Relaxed crystal structures

K4BaV2S8 (Ibam), relaxed in r2SCAN+rVV10:
{"group": "Ibam", "cell": {"a": 8.922, "b": 18.246, "c": 9.872}, "sites": [["K", "8g", 0, 0.2496, 0.25], ["K", "8j", 0.1259, 0.4244, 0], ["Ba", "4a", 0, 0, 0.25], ["V", "8j", 0.2099, 0.1351, 0], ["S", "8j", 0.025, 0.8918, 0], ["S", "8j", 0.2329, 0.2512, 0], ["S", "16k", 0.19, 0.4113, 0.3224]]}

KVBr6 (R-3), relaxed in r2SCAN+rVV10:
{"group": "R-3", "cell": {"a": 9.615, "c": 8.585}, "sites": [["V", "3a", 0, 0, 0], ["K", "3b", 0, 0, 0.5], ["Br", "18f", 0.1759, 0.2267, 0.1642]]}

KVBr6 (C2/c), relaxed in r2SCAN+rVV10:
{"group": "C2/c", "cell": {"a": 11.98, "b": 6.322, "c": 12.202, "beta": 101.53}, "sites": [["V", "4c", 0.25, 0.25, 0], ["K", "4e", 0, 0.0787, 0.25], ["Br", "8f", 0.2117, 0.4042, 0.1717], ["Br", "8f", 0.3533, 0.567, 0.9687], ["Br", "8f", 0.4259, 0.0963, 0.1052]]}

KVTeO6 (Pnma), relaxed in r2SCAN+rVV10:
{"group": "Pnma", "cell": {"a": 7.211, "b": 7.065, "c": 9.695}, "sites": [["Te", "4a", 0, 0, 0], ["V", "4c", 0.3047, 0.25, 0.2274], ["K", "4c", 0.033, 0.25, 0.6262], ["O", "4c", -0.018, 0.25, 0.9174], ["O", "4c", 0.0172, 0.25, 0.3256], ["O", "8d", 0.2069, 0.0644, 0.1117], ["O", "8d", 0.826, 0.0589, 0.1403]]}

KVCl6 (C2/c), relaxed in r2SCAN+rVV10:
{"group": "C2/c", "cell": {"a": 11.365, "b": 5.95, "c": 11.53, "beta": 101.55}, "sites": [["V", "4c", 0.25, 0.25, 0], ["K", "4e", 0, 0.0895, 0.25], ["Cl", "8f", 0.2131, 0.4073, 0.1679], ["Cl", "8f", 0.3519, 0.5611, 0.9667], ["Cl", "8f", 0.4222, 0.0997, 0.1044]]}

KVBr6 (C2/c), relaxed in r2SCAN:
{"group": "C2/c", "cell": {"a": 12.14, "b": 6.496, "c": 12.378, "beta": 101.24}, "sites": [["V", "4c", 0.25, 0.25, 0], ["K", "4e", 0, 0.0686, 0.25], ["Br", "8f", 0.2098, 0.3972, 0.1697], ["Br", "8f", 0.3513, 0.5617, 0.9705], ["Br", "8f", 0.4236, 0.1014, 0.1036]]}

KVBr6 (I-4), relaxed in r2SCAN+rVV10:
{"group": "I-4", "cell": {"a": 6.788, "c": 10.738}, "sites": [["V", "2a", 0, 0, 0], ["K", "2c", 0, 0.5, 0.25], ["Br", "4e", 0, 0, 0.23], ["Br", "8g", 0.1868, 0.3031, -0.011]]}

KVBr6 (Pa-3), relaxed in r2SCAN+rVV10:
{"group": "Pa-3", "cell": {"a": 9.97}, "sites": [["V", "4a", 0, 0, 0], ["K", "4b", 0.5, 0.5, 0.5], ["Br", "24d", 0.1349, 0.1873, 0.9213]]}
